Relaxed structures from a DFT study of Co on Si's site paired with one Si vacancy in CoSi2 (Fm-3m)

They can include metastable forms and reference structures, such as a clean host or a free molecule. Learned potentials proposed many of the starting structures, and made any amorphous part.

A periodic cell (Co33Si62), relaxed in r2SCAN:
95
Lattice="0 10.6311 0 0 0 10.6311 10.6311 0 0" pbc="T T T"
Co 2.658 7.972 0.017
Co 5.411 0.095 0.119
Co 7.973 2.656 0.084
Co 10.535 5.218 0.119
Si 1.311 1.34 1.318
Si 3.933 1.332 1.338
Si 9.331 1.298 1.26
Si 1.381 3.98 1.338
Si 4.004 3.972 1.318
Si 6.615 4.014 1.26
Si 3.988 6.641 1.334
Si 6.657 6.626 1.318
Si 9.297 6.696 1.338
Si 6.649 9.248 1.337
Si 1.326 9.303 1.334
Si 9.289 9.318 1.318
Si 1.32 6.634 1.353
Si 3.995 9.309 1.353
Co 7.903 0.081 2.58
Co 5.398 2.587 2.58
Co 10.548 2.725 2.58
Co 8.042 5.231 2.58
Co 2.625 0.013 2.665
Co 7.973 2.656 2.698
Co 2.69 5.3 2.664
Co 5.33 7.939 2.664
Co 10.616 8.005 2.664
Si 1.29 1.377 3.938
Si 4.025 3.935 3.938
Si 6.694 6.605 3.938
Si 9.252 9.339 3.938
Si 3.988 1.324 3.969
Si 6.588 1.271 4.013
Si 9.339 1.29 4.002
Si 1.327 3.988 3.969
Si 6.607 4.022 4.003
Si 9.358 4.041 4.012
Si 9.305 6.641 3.969
Si 1.34 6.654 3.979
Si 3.978 6.651 3.999
Si 1.336 9.293 3.999
Si 3.975 9.289 3.979
Si 6.641 9.302 3.969
Co 10.628 0.001 5.292
Co 2.657 2.656 5.277
Co 7.973 2.656 5.257
Co 0.017 5.332 5.327
Co 5.318 5.311 5.291
Co 2.657 7.972 5.333
Co 7.973 7.972 5.277
Co 5.298 10.612 5.327
Si 1.342 1.319 6.643
Si 3.981 1.339 6.643
Si 6.648 1.331 6.636
Si 9.295 1.334 6.63
Si 1.334 3.974 6.643
Si 3.973 3.993 6.643
Si 6.651 3.978 6.63
Si 9.298 3.981 6.636
Si 9.29 6.649 6.643
Si 6.636 6.656 6.643
Si 6.656 9.295 6.643
Si 9.31 9.287 6.643
Si 1.335 6.649 6.659
Si 3.994 6.635 6.662
Si 1.321 9.309 6.662
Si 3.98 9.294 6.659
Co 2.689 0 8.002
Co 7.979 0.013 7.963
Co 10.616 2.65 7.963
Co 5.33 2.663 7.963
Co 2.626 5.313 8.001
Co 7.966 5.299 7.963
Co 10.63 7.941 8.002
Co 5.316 8.003 8.002
Si 1.334 1.333 9.288
Si 4.025 1.334 9.322
Si 9.296 1.333 9.305
Si 6.684 1.368 9.312
Si 9.262 3.945 9.312
Si 1.29 3.978 9.322
Si 3.98 3.979 9.288
Si 6.65 3.979 9.305
Si 6.65 6.649 9.288
Si 9.295 6.604 9.322
Si 3.966 6.663 9.293
Si 1.349 9.28 9.293
Si 6.651 9.339 9.322
Si 9.296 9.295 9.288
Si 1.276 6.59 9.378
Si 4.039 9.354 9.378
Co 2.657 2.656 10.619
Co 5.294 5.335 10.6
Co 7.973 7.972 10.619
Co 0.021 10.608 10.6

A periodic cell (Co33Si62), relaxed in r2SCAN:
95
Lattice="0 10.6311 0 0 0 10.6311 10.6311 0 0" pbc="T T T"
Co 0.019 0.009 0.002
Co 2.658 2.659 0.019
Co 5.326 5.333 0.002
Co 7.976 7.973 0.019
Co 8.044 2.727 0.1
Co 10.509 5.192 0.138
Si 3.988 1.33 1.331
Si 6.589 1.271 1.27
Si 9.359 1.313 1.298
Si 4.003 3.982 1.332
Si 6.631 4.042 1.298
Si 1.308 6.622 1.346
Si 3.992 6.655 1.325
Si 1.341 9.306 1.326
Si 3.977 9.291 1.328
Si 6.647 9.302 1.33
Si 9.299 9.317 1.332
Si 1.285 1.39 1.367
Si 1.361 3.984 1.358
Si 6.708 6.599 1.367
Si 9.301 6.676 1.357
Co 2.635 0.037 2.656
Co 7.974 0.043 2.656
Co 7.894 2.577 2.656
Co 5.36 2.657 2.657
Co 10.453 2.846 2.657
Co 8.164 5.136 2.657
Co 2.696 5.319 2.656
Co 5.354 7.949 2.656
Co 0.005 8.011 2.656
Si 1.285 1.391 3.946
Si 6.707 6.599 3.946
Si 3.988 1.33 3.983
Si 6.589 1.272 4.043
Si 9.358 1.314 4.015
Si 1.362 3.984 3.956
Si 4.003 3.982 3.981
Si 6.631 4.042 4.015
Si 1.308 6.622 3.967
Si 3.991 6.655 3.987
Si 9.301 6.676 3.956
Si 1.341 9.306 3.987
Si 3.977 9.291 3.985
Si 6.647 9.302 3.983
Si 9.299 9.317 3.981
Co 8.044 2.727 5.213
Co 10.51 5.193 5.176
Co 0.019 0.009 5.311
Co 2.659 2.659 5.294
Co 5.326 5.333 5.311
Co 2.621 7.935 5.316
Co 7.976 7.973 5.294
Co 5.311 10.625 5.34
Si 1.344 1.33 6.649
Si 9.302 1.343 6.632
Si 6.69 1.373 6.612
Si 1.298 3.972 6.609
Si 3.981 3.992 6.648
Si 6.66 3.985 6.632
Si 1.249 6.563 6.573
Si 9.289 6.612 6.609
Si 6.646 6.658 6.648
Si 3.966 9.281 6.637
Si 9.309 9.295 6.648
Si 3.984 1.337 6.656
Si 9.29 3.974 6.675
Si 3.962 6.625 6.653
Si 1.311 9.276 6.653
Si 6.654 9.298 6.655
Co 7.983 0.032 7.972
Co 0.003 2.649 7.972
Co 5.349 2.666 7.972
Co 2.59 5.301 7.972
Co 7.965 5.317 7.972
Co 10.618 7.904 7.972
Co 5.303 7.964 7.972
Co 2.65 10.618 7.972
Si 1.344 1.33 9.296
Si 3.984 1.337 9.289
Si 9.302 1.343 9.312
Si 6.69 1.373 9.332
Si 1.298 3.972 9.335
Si 3.981 3.992 9.296
Si 6.66 3.985 9.312
Si 9.29 3.974 9.269
Si 3.962 6.625 9.291
Si 9.289 6.612 9.335
Si 6.647 6.658 9.296
Si 1.311 9.276 9.291
Si 3.966 9.281 9.307
Si 6.654 9.298 9.289
Si 9.309 9.295 9.296
Si 1.249 6.563 9.371
Co 2.621 7.935 10.628
Co 5.311 10.625 10.604

A periodic cell (Co33Si62), relaxed in r2SCAN:
95
Lattice="0 10.6311 0 0 0 10.6311 10.6311 0 0" pbc="T T T"
Co 2.632 2.667 0.012
Co 7.984 7.946 0.012
Co 5.44 0.122 0.122
Co 7.913 2.596 0.081
Si 3.939 1.343 1.342
Si 9.328 1.283 1.282
Si 1.319 3.989 1.341
Si 3.997 3.972 1.324
Si 6.6 4.012 1.282
Si 9.348 4.031 1.302
Si 9.305 6.634 1.341
Si 1.345 6.659 1.319
Si 3.989 6.654 1.326
Si 1.34 9.303 1.326
Si 4.016 9.33 1.35
Si 6.659 9.254 1.342
Si 9.289 9.311 1.324
Si 1.288 1.37 1.369
Si 6.687 6.602 1.369
Co 7.913 0.082 2.596
Co 5.399 2.596 2.596
Co 2.684 5.301 2.646
Co 10.618 7.998 2.646
Co 2.632 0.013 2.666
Co 7.974 2.657 2.656
Co 10.549 2.717 2.716
Co 8.034 5.232 2.717
Co 5.329 7.946 2.666
Si 4.028 3.943 3.943
Si 9.26 9.342 3.943
Si 1.32 1.342 3.988
Si 3.997 1.325 3.971
Si 6.6 1.283 4.011
Si 9.348 1.302 4.03
Si 1.377 3.971 3.97
Si 6.619 4.031 4.03
Si 1.3 6.614 3.962
Si 3.977 6.641 3.986
Si 6.659 6.634 3.988
Si 9.288 6.691 3.97
Si 1.327 9.291 3.986
Si 3.972 9.286 3.993
Si 6.642 9.311 3.971
Co 8.034 2.717 5.231
Co 10.508 5.191 5.19
Co 2.684 2.647 5.3
Co 5.298 5.319 5.318
Co 2.624 7.938 5.314
Co 7.964 7.998 5.3
Co 0.005 10.612 5.318
Co 5.311 10.626 5.332
Si 9.306 1.342 6.633
Si 6.687 1.37 6.602
Si 1.3 3.963 6.614
Si 3.977 3.986 6.64
Si 6.659 3.989 6.633
Si 1.25 6.564 6.563
Si 9.28 6.614 6.614
Si 3.972 9.286 6.642
Si 9.303 9.291 6.64
Si 1.345 1.32 6.658
Si 3.989 1.327 6.653
Si 9.288 3.971 6.69
Si 3.988 6.659 6.658
Si 6.637 6.659 6.658
Si 1.345 9.302 6.658
Si 6.644 9.303 6.653
Co 7.984 0.013 7.946
Co 5.329 2.667 7.946
Co 2.624 5.315 7.937
Co 0.001 7.938 7.938
Co 10.618 2.647 7.998
Co 7.964 5.301 7.998
Co 5.316 8.006 8.006
Co 2.692 10.63 8.006
Si 1.34 1.327 9.303
Si 6.659 1.342 9.253
Si 9.289 1.325 9.31
Si 4.016 1.351 9.33
Si 9.26 3.943 9.342
Si 1.327 3.986 9.29
Si 3.972 3.994 9.285
Si 6.642 3.972 9.31
Si 3.972 6.642 9.285
Si 9.303 6.641 9.29
Si 1.345 6.659 9.301
Si 6.644 6.654 9.303
Si 1.329 9.286 9.285
Si 6.668 9.33 9.33
Si 9.311 9.286 9.285
Si 4.066 9.381 9.38
Co 0.005 5.319 10.611
Co 5.311 5.333 10.625
Co 2.692 8.006 10.629
Co 0.019 10.626 10.625

A periodic cell (Co33Si62, net moment 2.2 μB), relaxed in r2SCAN:
95
Lattice="0 10.6311 0 0 0 10.6311 10.6311 0 0" pbc="T T T"
Co 5.349 0.033 0.025
Co 2.639 7.953 0.008
Co 8.032 2.715 0.092
Co 10.539 5.222 0.095
Si 1.31 1.344 1.316
Si 3.965 1.326 1.323
Si 9.334 1.279 1.311
Co 6.671 1.355 1.338
Si 1.371 3.986 1.33
Si 3.984 3.988 1.325
Si 6.596 4.017 1.31
Si 1.31 6.625 1.341
Si 3.983 6.645 1.331
Si 6.661 6.624 1.316
Si 9.303 6.686 1.33
Si 1.331 9.297 1.331
Si 3.98 9.294 1.331
Si 6.643 9.28 1.322
Si 9.305 9.298 1.325
Co 7.944 0.015 2.64
Co 5.332 2.627 2.64
Co 10.545 2.74 2.572
Co 8.057 5.229 2.572
Co 2.636 0.019 2.654
Co 2.675 5.314 2.666
Co 0 7.99 2.666
Co 5.336 7.951 2.654
Si 1.274 1.381 3.931
Si 6.698 6.588 3.931
Si 3.975 1.324 3.993
Si 6.641 1.324 4.014
Si 9.292 1.348 3.973
Si 1.312 3.993 3.967
Si 4.007 3.967 3.968
Si 6.665 3.975 3.973
Si 9.304 3.987 4.025
Si 1.334 6.648 3.985
Si 3.994 6.646 3.992
Si 9.31 6.626 3.967
Si 1.332 9.308 3.992
Si 3.984 9.298 3.972
Si 6.641 9.29 3.993
Si 9.284 9.321 3.968
Co 10.622 0.02 5.287
Co 2.641 2.662 5.285
Co 7.969 2.652 5.336
Co 0.009 5.323 5.327
Co 5.337 5.305 5.287
Co 2.66 7.974 5.321
Co 7.979 7.955 5.285
Co 5.309 10.623 5.319
Si 1.334 1.323 6.633
Si 3.984 1.345 6.641
Si 9.305 1.324 6.643
Si 1.329 3.977 6.641
Si 3.984 3.987 6.639
Si 6.641 3.988 6.643
Si 9.303 3.986 6.647
Si 1.334 6.648 6.649
Si 3.994 6.625 6.642
Si 6.64 6.649 6.633
Si 9.293 6.644 6.641
Si 1.311 9.308 6.642
Si 3.985 9.299 6.645
Si 6.662 9.298 6.641
Si 9.304 9.298 6.639
Si 6.639 1.322 6.655
Co 7.981 0.014 7.99
Co 0.003 2.648 7.964
Co 5.331 2.664 7.99
Co 2.629 5.311 7.99
Co 7.965 5.317 7.964
Co 10.627 7.943 7.99
Co 5.312 7.982 7.972
Co 2.668 10.627 7.972
Si 1.335 1.322 9.293
Si 3.993 1.323 9.294
Si 9.317 1.341 9.313
Si 6.694 1.378 9.334
Si 1.302 3.977 9.32
Si 3.979 3.989 9.294
Si 6.658 4 9.313
Si 9.288 3.971 9.279
Si 6.639 6.649 9.293
Si 9.294 6.616 9.321
Si 3.971 6.655 9.29
Si 1.341 9.285 9.29
Si 3.998 9.312 9.33
Si 6.64 9.307 9.294
Si 9.306 9.294 9.294
Si 1.272 6.587 9.364
Co 2.666 2.653 10.62
Co 5.291 5.331 10.613
Co 7.97 7.981 10.62
Co 0.017 10.605 10.613

A periodic cell (Co33Si62, net moment 2.4 μB), relaxed in r2SCAN:
95
Lattice="0 10.6311 0 0 0 10.6311 10.6311 0 0" pbc="T T T"
Co 5.326 0.009 0.009
Co 10.627 0.019 0.019
Co 2.636 2.663 0.016
Co 5.337 5.309 0.019
Co 7.98 7.95 0.016
Si 3.963 1.323 1.322
Co 6.636 1.319 1.318
Si 9.305 1.351 1.35
Si 1.313 3.996 1.346
Si 3.982 3.989 1.326
Si 6.668 3.988 1.35
Si 9.304 3.987 1.29
Si 1.332 6.646 1.324
Si 3.994 6.648 1.321
Si 9.313 6.627 1.346
Si 1.334 9.308 1.321
Si 3.982 9.296 1.341
Si 6.64 9.277 1.322
Si 9.306 9.296 1.326
Si 1.275 1.383 1.382
Si 6.7 6.589 1.382
Co 7.949 -0.001 2.631
Co 5.317 2.632 2.631
Co 2.636 0.017 2.662
Co 10.554 2.743 2.742
Co 8.06 5.237 2.742
Co 2.675 5.32 2.65
Co 0.006 7.988 2.65
Co 5.334 7.95 2.662
Si 1.313 1.347 3.995
Si 3.982 1.326 3.988
Si 9.304 1.291 3.986
Si 6.668 1.351 3.987
Si 1.373 3.985 3.985
Si 4.002 3.972 3.971
Si 6.609 3.987 3.986
Si 1.312 6.626 3.975
Si 3.988 6.643 3.985
Si 6.664 6.627 3.995
Si 9.303 6.686 3.985
Si 1.329 9.302 3.985
Si 3.985 9.299 3.988
Si 6.644 9.296 3.988
Si 9.289 9.315 3.971
Co 8.061 2.743 5.236
Co 10.545 5.227 5.227
Co 5.337 0.02 5.309
Co 2.675 2.651 5.319
Co 5.303 5.319 5.318
Co 2.637 7.951 5.311
Co 7.968 7.988 5.319
Co 0.005 10.617 5.318
Si 1.332 1.325 6.645
Si 3.994 1.322 6.647
Si 9.313 1.347 6.626
Si 6.701 1.383 6.588
Si 1.312 3.976 6.625
Si 3.988 3.986 6.642
Si 6.664 3.996 6.626
Si 1.272 6.585 6.585
Si 3.98 6.646 6.646
Si 6.642 6.646 6.645
Si 9.293 6.626 6.625
Si 1.333 9.293 6.646
Si 3.99 9.304 6.628
Si 6.639 9.308 6.647
Si 9.303 9.302 6.642
Si 9.303 3.985 6.686
Co 7.98 0.017 7.949
Co 5.334 2.663 7.949
Co 0.006 2.651 7.988
Co 2.637 5.311 7.95
Co 7.968 5.32 7.988
Co 5.311 7.976 7.975
Co 10.629 7.951 7.95
Co 2.662 10.625 7.975
Si 1.334 1.322 9.307
Si 3.982 1.342 9.295
Si 6.64 1.323 9.276
Si 9.306 1.326 9.295
Si 1.329 3.986 9.301
Si 3.985 3.989 9.298
Si 6.644 3.989 9.295
Si 9.289 3.972 9.315
Si 1.333 6.646 9.293
Si 3.99 6.629 9.303
Si 6.639 6.648 9.308
Si 9.303 6.643 9.301
Si 1.315 9.304 9.303
Si 3.999 9.313 9.312
Si 6.659 9.296 9.295
Si 9.306 9.299 9.298
Co 7.949 2.632 10.63
Co 0.005 5.319 10.616
Co 2.662 7.976 10.625

A periodic cell (Co33Si62, net moment 2.4 μB), relaxed in r2SCAN:
95
Lattice="0 10.6311 0 0 0 10.6311 10.6311 0 0" pbc="T T T"
Co 5.34 0.024 0.037
Co 10.614 0.005 0.008
Co 7.949 2.632 0.037
Co 2.677 2.651 0.009
Co 5.322 5.296 0.009
Co 7.968 7.991 0.008
Si 1.329 1.328 1.321
Co 6.645 1.327 1.347
Si 1.339 3.994 1.318
Si 9.312 3.995 1.33
Si 1.329 6.643 1.33
Si 3.979 6.634 1.318
Si 6.645 6.644 1.321
Si 9.311 6.654 1.318
Si 1.32 9.293 1.318
Si 3.978 9.292 1.33
Si 3.978 1.325 1.355
Si 9.312 1.331 1.355
Si 4.019 3.954 1.365
Si 6.648 3.994 1.355
Si 6.641 9.292 1.355
Si 9.272 9.332 1.365
Co 0.025 2.668 2.65
Co 7.985 5.339 2.65
Co 5.304 7.948 2.65
Co 7.914 0.058 2.719
Co 5.376 2.597 2.72
Co 2.671 5.302 2.659
Co 10.619 7.985 2.659
Co 2.634 10.619 2.65
Si 1.329 1.328 3.989
Si 3.938 1.329 3.976
Si 9.352 1.327 3.975
Si 1.334 3.989 3.986
Si 3.999 3.974 3.989
Si 6.644 4.035 3.976
Si 9.282 3.966 3.971
Si 1.329 6.643 3.989
Si 3.984 6.639 3.986
Si 6.645 6.644 3.989
Si 9.306 6.648 3.986
Si 1.325 9.298 3.986
Si 4.007 9.321 3.971
Si 6.646 9.252 3.975
Si 9.291 9.312 3.989
Co 5.415 0.098 5.208
Co 7.876 2.559 5.209
Co 2.652 2.661 5.322
Co 5.311 5.321 5.322
Co 10.607 5.29 5.313
Co 2.683 7.997 5.313
Co 7.978 7.966 5.322
Co 0.006 10.626 5.322
Si 1.329 1.328 6.646
Si 4.009 1.336 6.622
Si 9.281 1.32 6.622
Si 9.239 3.922 6.581
Si 1.319 3.985 6.649
Si 3.983 3.989 6.648
Si 6.636 3.964 6.622
Si 1.329 6.643 6.625
Si 6.645 6.643 6.647
Si 9.302 6.633 6.649
Si 3.988 6.653 6.649
Si 1.339 9.302 6.649
Si 6.653 9.323 6.622
Si 9.306 9.297 6.647
Si 4.051 9.365 6.581
Si 6.645 1.329 6.681
Co 2.692 0.003 7.953
Co 5.309 2.663 7.983
Co 10.598 2.652 7.953
Co 2.653 5.319 7.972
Co 7.969 5.281 7.953
Co 0.005 7.968 7.972
Co 5.32 8.006 7.953
Co 7.98 10.624 7.983
Si 1.329 1.328 9.293
Si 3.988 1.325 9.3
Si 6.645 1.328 9.286
Si 9.302 1.331 9.3
Si 1.323 3.969 9.296
Si 3.98 3.992 9.302
Si 6.648 3.985 9.3
Si 9.28 3.963 9.317
Si 1.329 6.644 9.301
Si 4.004 6.649 9.296
Si 6.645 6.643 9.293
Si 9.286 6.638 9.296
Si 1.335 9.318 9.296
Si 4.009 9.323 9.317
Si 6.641 9.302 9.3
Si 9.309 9.295 9.302
Co 10.626 5.31 10.619
Co 2.663 7.977 10.619
